Relaxed surfaces of CaMg2As2 (P-3m1)

Miller indices refer to the conventional cell with roughly a = 4.3 Å, c = 7.1 Å. A slab's termination, or an adsorbate's site, needn't be the most stable one. Unless it was free, the lattice is the bulk crystal's, which may come from another functional.

A (10-11) slab (10 As, 5 Ca and 10 Mg atoms), relaxed in r2SCAN+rVV10:
25
Lattice="4.3349 0 0 2.1675 8.0193 0 0 0 30.2852" pbc="T T F"
Mg 2.167 1.702 7.766
As 4.334 0.37 8.178
Ca 4.335 6.209 8.587
As 2.169 4.118 8.723
Mg 4.335 2.855 9.537
Mg 2.167 8 10.81
As 4.333 6.672 11.542
Ca 2.167 4.499 11.812
As 4.336 2.355 12.125
Mg 2.168 1.047 12.835
Mg 4.334 6.212 14.143
As 2.166 4.904 14.856
Ca 4.335 2.747 15.143
As 2.169 0.59 15.429
Mg 2.168 7.301 16.142
Mg 2.167 4.447 17.45
As 4.334 3.139 18.161
Ca 2.167 0.995 18.473
As 2.169 6.842 18.743
Mg 4.336 5.514 19.475
Mg 4.335 2.638 20.748
As 2.166 1.376 21.562
Ca 2.167 7.304 21.698
As 4.336 5.123 22.107
Mg 2.168 3.792 22.519

A (0001) slab (4 As, 2 Ca and 4 Mg atoms), relaxed in r2SCAN+rVV10:
10
Lattice="4.3349 0 0 -2.1675 3.7542 0 0 0 27.2918" pbc="T T F"
Mg 2.167 1.251 7.656
As 0 2.503 8.277
Ca 0 0 10.112
As 2.167 1.251 11.877
Mg 0 2.503 12.695
Mg 2.167 1.251 14.597
As 0 2.503 15.415
Ca 0 0 17.18
As 2.167 1.251 19.015
Mg 0 2.503 19.636

A (10-12) slab (24 As, 12 Ca and 24 Mg atoms), relaxed in r2SCAN+rVV10:
60
Lattice="8.6699 0 0 0 10.3243 0 0 0 30.4806" pbc="T T F"
Ca 0 0.454 7.716
As 2.102 2.274 7.876
As 6.567 2.274 7.876
Mg 4.335 3.468 7.935
Mg 0 3.769 7.905
As 4.335 5.494 9.603
As 0 5.632 9.674
Mg 2.137 4.082 9.972
Mg 6.533 4.082 9.972
Mg 2.27 0.916 10.166
Mg 6.4 0.916 10.166
Ca 2.234 7.539 10.197
Ca 6.436 7.539 10.197
As 0 9.725 10.39
As 4.335 9.68 10.534
As 2.172 2.721 12.234
As 6.498 2.721 12.234
Mg 0 1.274 12.422
Mg 4.335 1.228 12.508
Ca 4.335 4.837 12.639
Ca 0 4.853 12.676
Mg 0 8.469 12.791
Mg 4.335 8.471 12.868
As 2.16 6.991 13.11
As 6.509 6.991 13.11
As 0 0.011 14.755
As 4.335 0.005 14.844
Mg 2.158 8.867 15.069
Mg 6.512 8.867 15.069
Ca 2.162 2.134 15.24
Ca 6.508 2.134 15.24
Mg 2.158 5.725 15.412
Mg 6.512 5.725 15.412
As 4.335 4.262 15.637
As 0 4.256 15.726
As 2.16 7.6 17.371
As 6.509 7.6 17.371
Mg 4.335 6.12 17.613
Mg 0 6.123 17.69
Ca 0 9.739 17.805
Ca 4.335 9.754 17.842
Mg 4.335 3.039 17.973
Mg 0 2.993 18.059
As 2.172 1.546 18.246
As 6.498 1.546 18.246
As 4.335 4.911 19.947
As 0 4.867 20.09
Mg 2.27 3.352 20.314
Mg 6.4 3.352 20.314
Ca 2.234 7.052 20.283
Ca 6.436 7.052 20.283
Mg 2.137 0.185 20.509
Mg 6.533 0.185 20.509
As 0 8.959 20.806
As 4.335 9.098 20.878
Mg 4.335 0.8 22.545
Mg 0 0.499 22.575
As 2.102 1.993 22.605
As 6.567 1.993 22.605
Ca 0 3.813 22.765

A (20-21) slab (24 As, 12 Ca and 24 Mg atoms), relaxed in r2SCAN+rVV10:
60
Lattice="8.6699 0 0 2.1675 14.6615 0 0 0 25.907" pbc="T T F"
Mg 8.694 9.999 7.828
Ca 2.175 14.204 7.761
Mg 4.31 9.994 7.855
As 4.287 12.522 8.282
As 8.718 12.531 8.251
As 6.507 8.818 8.502
As 2.162 8.75 8.561
Mg 6.511 11.631 9.216
Ca 4.344 6.812 9.397
Ca 8.657 6.832 9.417
Mg 2.156 11.427 9.378
Mg 2.226 2.304 9.619
Mg 6.44 2.295 9.643
As 2.172 4.842 10.017
As 6.496 4.833 10.029
As 8.675 1.112 10.219
As 4.325 1.091 10.357
Mg 4.326 3.794 11.135
Mg 8.676 3.819 11.066
Mg 6.504 9.072 11.139
Ca 4.362 13.633 11.111
Ca 8.642 13.638 11.097
Mg 2.165 9.011 11.221
As 6.509 11.654 11.926
As 2.158 11.636 12.004
As 4.352 7.903 12.155
As 8.651 7.933 12.213
Mg 4.347 10.517 12.93
Mg 8.684 1.241 12.95
Mg 4.323 1.261 12.977
Ca 2.171 5.884 12.955
Ca 6.499 5.893 12.952
Mg 8.656 10.537 12.957
As 8.689 3.844 13.694
As 4.318 3.875 13.752
As 6.512 0.141 13.903
As 2.161 0.123 13.981
Mg 6.505 2.767 14.686
Mg 2.166 2.705 14.768
Mg 4.344 7.984 14.772
Mg 8.664 7.958 14.841
Ca 2.195 12.801 14.81
Ca 6.475 12.806 14.796
As 4.345 10.687 15.55
As 8.665 10.665 15.688
As 2.174 6.944 15.878
As 6.498 6.936 15.89
Mg 2.23 9.483 16.264
Mg 6.444 9.473 16.288
Mg 6.514 0.351 16.529
Ca 8.682 4.946 16.49
Ca 4.326 4.966 16.51
Mg 2.159 0.146 16.691
As 6.508 3.028 17.346
As 2.163 2.96 17.405
As 6.551 13.917 17.625
As 2.119 13.908 17.656
Mg 4.36 1.783 18.052
Mg 8.646 1.778 18.079
Ca 8.663 12.235 18.146
